Relaxed structures: Fm-3m NaCl(100) on P-6m2 GaSe(0001)

5 cells of NaCl(100) on 6 of GaSe(0001), with [011] along [11-20]; the film is strained by −0.5% and −4.2% in the plane and +1.1% along its normal. The learned potential PET-MAD placed the film on the substrate, for up to three pairs of terminations. DFT then relaxed up to 6 Å on each side of the interface, with the rest of the substrate held and the rest of the film rigid, and the same atoms of each slab alone.

The interface (35 Cl, 48 Ga, 35 Na and 48 Se atoms), relaxed in r2SCAN+rVV10:
166
Lattice="3.7598 0 0 0 19.5365 0 0 0 64" pbc="T T F"
Se 3.759 0.003 7.447
Se 1.879 3.259 7.447
Se 3.759 6.515 7.447
Se 1.879 9.771 7.447
Se 3.759 13.027 7.447
Se 1.879 16.284 7.447
Ga 3.758 2.173 8.609
Ga 1.878 5.429 8.609
Ga 3.758 8.685 8.609
Ga 1.878 11.941 8.609
Ga 3.758 15.198 8.609
Ga 1.878 18.454 8.609
Ga 0.001 2.171 11.049
Ga 1.881 5.427 11.049
Ga 0.001 8.683 11.049
Ga 1.881 11.939 11.049
Ga 0.001 15.195 11.049
Ga 1.881 18.451 11.049
Se 0 0 12.21
Se 1.88 3.256 12.21
Se 0 6.512 12.21
Se 1.88 9.768 12.21
Se 0 13.024 12.21
Se 1.88 16.28 12.21
Se 1.88 1.085 15.477
Se 0 4.341 15.477
Se 1.88 7.597 15.477
Se 0 10.854 15.477
Se 1.88 14.11 15.477
Se 0 17.366 15.477
Ga 0 0 16.635
Ga 1.88 3.256 16.635
Ga 0 6.512 16.635
Ga 1.88 9.768 16.635
Ga 0 13.024 16.635
Ga 1.88 16.28 16.635
Ga 0 0 19.067
Ga 1.88 3.256 19.067
Ga 0 6.512 19.067
Ga 1.88 9.768 19.067
Ga 0 13.024 19.067
Ga 1.88 16.28 19.067
Se 1.88 1.085 20.226
Se 0 4.341 20.226
Se 1.88 7.597 20.226
Se 0 10.854 20.226
Se 1.88 14.11 20.226
Se 0 17.366 20.226
Se 0 0 23.492
Se 1.88 3.256 23.492
Se 0 6.512 23.492
Se 1.88 9.768 23.492
Se 0 13.024 23.492
Se 1.88 16.28 23.492
Ga 0 2.171 24.65
Ga 1.88 5.427 24.65
Ga 0 8.683 24.65
Ga 1.88 11.939 24.65
Ga 0 15.195 24.65
Ga 1.88 18.451 24.65
Ga 0 2.171 27.081
Ga 1.88 5.427 27.081
Ga 0 8.683 27.081
Ga 1.88 11.939 27.081
Ga 0 15.195 27.081
Ga 1.88 18.451 27.081
Se 0 0 28.238
Se 1.88 3.256 28.238
Se 0 6.512 28.238
Se 1.88 9.768 28.238
Se 0 13.024 28.238
Se 1.88 16.28 28.238
Se 1.88 1.085 31.505
Se 0 4.341 31.505
Se 1.88 7.597 31.505
Se 0 10.854 31.505
Se 1.88 14.11 31.505
Se 0 17.366 31.505
Ga 1.876 3.258 32.656
Ga 0.001 6.51 32.656
Ga 1.876 9.77 32.675
Ga 0 13.024 32.674
Ga 1.878 16.283 32.67
Ga 0.001 19.534 32.656
Ga 0.008 0.006 35.09
Ga 1.874 3.259 35.086
Ga 0.004 6.492 35.089
Ga 1.875 9.752 35.124
Ga 0.006 13.023 35.129
Ga 1.879 16.297 35.119
Se 1.892 1.094 36.235
Se 3.747 4.327 36.254
Se 1.888 7.566 36.254
Se 3.75 10.841 36.292
Se 1.89 14.125 36.281
Se 3.754 17.389 36.28
Cl 1.417 4.666 39.614
Cl 1.39 12.472 39.601
Cl 1.408 16.364 39.604
Cl 1.37 0.735 39.705
Na 3.27 2.7 39.74
Na 3.277 6.628 39.731
Cl 1.381 8.59 39.656
Na 3.272 10.532 39.703
Na 3.274 14.417 39.712
Na 3.273 18.317 39.729
Na 1.391 12.476 42.447
Na 1.386 0.75 42.48
Cl 3.271 2.714 42.486
Na 1.391 4.667 42.452
Cl 3.272 6.62 42.476
Na 1.39 8.579 42.459
Cl 3.27 10.532 42.47
Cl 3.272 14.427 42.463
Na 1.39 16.378 42.451
Cl 3.268 18.324 42.483
Cl 1.391 0.759 45.272
Na 3.271 2.712 45.272
Cl 1.391 4.666 45.272
Na 3.271 6.62 45.272
Cl 1.391 8.573 45.272
Na 3.271 10.527 45.272
Cl 1.391 12.481 45.272
Na 3.271 14.434 45.272
Cl 1.391 16.388 45.272
Na 3.271 18.342 45.272
Na 1.391 0.759 48.079
Cl 3.271 2.712 48.079
Na 1.391 4.666 48.079
Cl 3.271 6.62 48.079
Na 1.391 8.573 48.079
Cl 3.271 10.527 48.079
Na 1.391 12.481 48.079
Cl 3.271 14.434 48.079
Na 1.391 16.388 48.079
Cl 3.271 18.342 48.079
Cl 1.391 0.759 50.885
Na 3.271 2.712 50.885
Cl 1.391 4.666 50.885
Na 3.271 6.62 50.885
Cl 1.391 8.573 50.885
Na 3.271 10.527 50.885
Cl 1.391 12.481 50.885
Na 3.271 14.434 50.885
Cl 1.391 16.388 50.885
Na 3.271 18.342 50.885
Na 1.402 0.762 53.708
Cl 3.277 2.712 53.677
Na 1.402 4.67 53.708
Cl 3.277 6.62 53.677
Na 1.402 8.577 53.708
Cl 3.277 10.527 53.677
Na 1.402 12.484 53.708
Cl 3.277 14.434 53.677
Na 1.402 16.392 53.708
Cl 3.277 18.342 53.677
Na 3.275 2.711 56.437
Na 3.275 6.618 56.437
Na 3.275 10.526 56.437
Na 3.275 14.433 56.437
Na 3.275 18.34 56.437
Cl 1.395 0.756 56.553
Cl 1.395 4.664 56.553
Cl 1.395 8.571 56.553
Cl 1.395 12.478 56.553
Cl 1.395 16.386 56.553

The strained slab of Fm-3m NaCl(100) alone (35 Cl and 35 Na atoms), relaxed in r2SCAN+rVV10:
70
Lattice="3.7598 0 0 0 19.5365 0 0 0 30.24" pbc="T T F"
Cl 1.394 0.753 6.648
Cl 1.393 4.659 6.651
Cl 1.393 8.566 6.658
Cl 1.391 12.474 6.658
Cl 1.393 16.381 6.652
Na 3.275 2.704 6.767
Na 3.271 6.612 6.771
Na 3.272 10.522 6.773
Na 3.27 14.428 6.771
Na 3.273 18.336 6.771
Na 1.39 0.76 9.482
Cl 3.27 2.71 9.52
Na 1.389 4.664 9.482
Cl 3.27 6.616 9.521
Na 1.392 8.57 9.482
Cl 3.271 10.522 9.521
Na 1.397 12.48 9.479
Cl 3.275 14.432 9.522
Na 1.391 16.385 9.482
Cl 3.275 18.34 9.518
Cl 1.391 0.759 12.311
Na 3.271 2.712 12.311
Cl 1.391 4.666 12.311
Na 3.271 6.62 12.311
Cl 1.391 8.573 12.311
Na 3.271 10.527 12.311
Cl 1.391 12.481 12.311
Na 3.271 14.434 12.311
Cl 1.391 16.388 12.311
Na 3.271 18.342 12.311
Na 1.391 0.759 15.118
Cl 3.271 2.712 15.118
Na 1.391 4.666 15.118
Cl 3.271 6.62 15.118
Na 1.391 8.573 15.118
Cl 3.271 10.527 15.118
Na 1.391 12.481 15.118
Cl 3.271 14.434 15.118
Na 1.391 16.388 15.118
Cl 3.271 18.342 15.118
Cl 1.391 0.759 17.924
Na 3.271 2.712 17.924
Cl 1.391 4.666 17.924
Na 3.271 6.62 17.924
Cl 1.391 8.573 17.924
Na 3.271 10.527 17.924
Cl 1.391 12.481 17.924
Na 3.271 14.434 17.924
Cl 1.391 16.388 17.924
Na 3.271 18.342 17.924
Na 1.402 0.762 20.747
Cl 3.277 2.712 20.716
Na 1.402 4.67 20.747
Cl 3.277 6.62 20.716
Na 1.402 8.577 20.747
Cl 3.277 10.527 20.716
Na 1.402 12.484 20.747
Cl 3.277 14.434 20.716
Na 1.402 16.392 20.747
Cl 3.277 18.342 20.716
Na 3.275 2.711 23.476
Na 3.275 6.618 23.476
Na 3.275 10.526 23.476
Na 3.275 14.433 23.476
Na 3.275 18.34 23.476
Cl 1.395 0.756 23.592
Cl 1.395 4.664 23.592
Cl 1.395 8.571 23.592
Cl 1.395 12.478 23.592
Cl 1.395 16.386 23.592

The interface (35 Cl, 48 Ga, 35 Na and 48 Se atoms), relaxed in r2SCAN+rVV10:
166
Lattice="3.7598 0 0 0 19.5365 0 0 0 64" pbc="T T F"
Se 1.879 1.089 7.447
Se 3.759 4.345 7.447
Se 1.879 7.601 7.447
Se 3.759 10.857 7.447
Se 1.879 14.113 7.447
Se 3.759 17.369 7.447
Ga 3.757 0.003 8.609
Ga 1.877 3.259 8.609
Ga 3.757 6.515 8.609
Ga 1.877 9.771 8.609
Ga 3.757 13.027 8.609
Ga 1.877 16.283 8.609
Ga 0.001 0 11.05
Ga 1.881 3.256 11.05
Ga 0.001 6.512 11.05
Ga 1.881 9.768 11.05
Ga 0.001 13.024 11.05
Ga 1.881 16.28 11.05
Se 1.88 1.085 12.21
Se 0 4.341 12.21
Se 1.88 7.597 12.21
Se 0 10.854 12.21
Se 1.88 14.11 12.21
Se 0 17.366 12.21
Se 0 0 15.477
Se 1.88 3.256 15.477
Se 0 6.512 15.477
Se 1.88 9.768 15.477
Se 0 13.024 15.477
Se 1.88 16.28 15.477
Ga 0 2.171 16.635
Ga 1.88 5.427 16.635
Ga 0 8.683 16.635
Ga 1.88 11.939 16.635
Ga 0 15.195 16.635
Ga 1.88 18.451 16.635
Ga 0 2.171 19.066
Ga 1.88 5.427 19.066
Ga 0 8.683 19.066
Ga 1.88 11.939 19.066
Ga 0 15.195 19.066
Ga 1.88 18.451 19.066
Se 0 0 20.223
Se 1.88 3.256 20.223
Se 0 6.512 20.223
Se 1.88 9.768 20.223
Se 0 13.024 20.223
Se 1.88 16.28 20.223
Se 1.88 1.085 23.49
Se 0 4.341 23.49
Se 1.88 7.597 23.49
Se 0 10.854 23.49
Se 1.88 14.11 23.49
Se 0 17.366 23.49
Ga 0 0 24.648
Ga 1.88 3.256 24.648
Ga 0 6.512 24.648
Ga 1.88 9.768 24.648
Ga 0 13.024 24.648
Ga 1.88 16.28 24.648
Ga 0 0 27.08
Ga 1.88 3.256 27.08
Ga 0 6.512 27.08
Ga 1.88 9.768 27.08
Ga 0 13.024 27.08
Ga 1.88 16.28 27.08
Se 1.88 1.085 28.238
Se 0 4.341 28.238
Se 1.88 7.597 28.238
Se 0 10.854 28.238
Se 1.88 14.11 28.238
Se 0 17.366 28.238
Se 0 0 31.505
Se 1.88 3.256 31.505
Se 0 6.512 31.505
Se 1.88 9.768 31.505
Se 0 13.024 31.505
Se 1.88 16.28 31.505
Ga 3.756 2.174 32.667
Ga 1.881 5.426 32.653
Ga 3.757 8.683 32.658
Ga 1.881 11.935 32.66
Ga 3.756 15.196 32.676
Ga 1.883 18.45 32.675
Ga 3.756 2.182 35.111
Ga 1.886 5.432 35.084
Ga 3.754 8.676 35.086
Ga 1.886 11.922 35.099
Ga 3.756 15.179 35.129
Ga 1.884 18.447 35.129
Se 0.012 6.51 36.239
Se 0.01 0.013 36.276
Se 1.871 3.276 36.261
Se 1.866 9.748 36.254
Se 0.011 12.996 36.269
Se 1.87 16.272 36.293
Cl 3.05 2.4 39.623
Cl 3.055 10.251 39.636
Cl 3.015 14.162 39.632
Cl 3.023 18.041 39.607
Na 1.149 0.451 39.709
Na 1.148 4.359 39.737
Cl 2.997 6.32 39.684
Na 1.145 8.287 39.742
Na 1.15 12.207 39.73
Na 1.147 16.103 39.703
Cl 1.145 0.458 42.466
Na 3.024 2.409 42.454
Cl 1.143 4.361 42.482
Na 3.022 6.322 42.47
Cl 1.143 8.285 42.486
Na 3.025 10.239 42.461
Cl 1.146 12.195 42.476
Na 3.024 14.149 42.452
Cl 1.143 16.099 42.468
Na 3.022 18.044 42.45
Na 1.141 0.467 45.273
Cl 3.021 2.42 45.273
Na 1.141 4.374 45.273
Cl 3.021 6.327 45.273
Na 1.141 8.281 45.273
Cl 3.021 10.235 45.273
Na 1.141 12.188 45.273
Cl 3.021 14.142 45.273
Na 1.141 16.096 45.273
Cl 3.021 18.049 45.273
Cl 1.141 0.467 48.079
Na 3.021 2.42 48.079
Cl 1.141 4.374 48.079
Na 3.021 6.327 48.079
Cl 1.141 8.281 48.079
Na 3.021 10.235 48.079
Cl 1.141 12.188 48.079
Na 3.021 14.142 48.079
Cl 1.141 16.096 48.079
Na 3.021 18.049 48.079
Na 1.141 0.467 50.885
Cl 3.021 2.42 50.885
Na 1.141 4.374 50.885
Cl 3.021 6.327 50.885
Na 1.141 8.281 50.885
Cl 3.021 10.235 50.885
Na 1.141 12.188 50.885
Cl 3.021 14.142 50.885
Na 1.141 16.096 50.885
Cl 3.021 18.049 50.885
Cl 1.147 0.467 53.677
Na 3.031 2.424 53.708
Cl 1.147 4.374 53.677
Na 3.031 6.331 53.708
Cl 1.147 8.281 53.677
Na 3.031 10.238 53.708
Cl 1.147 12.188 53.677
Na 3.031 14.146 53.708
Cl 1.147 16.096 53.677
Na 3.031 18.053 53.708
Na 1.145 0.465 56.437
Na 1.145 4.372 56.437
Na 1.145 8.28 56.437
Na 1.145 12.187 56.437
Na 1.145 16.094 56.437
Cl 3.025 2.418 56.553
Cl 3.025 6.325 56.553
Cl 3.025 10.232 56.553
Cl 3.025 14.14 56.553
Cl 3.025 18.047 56.553
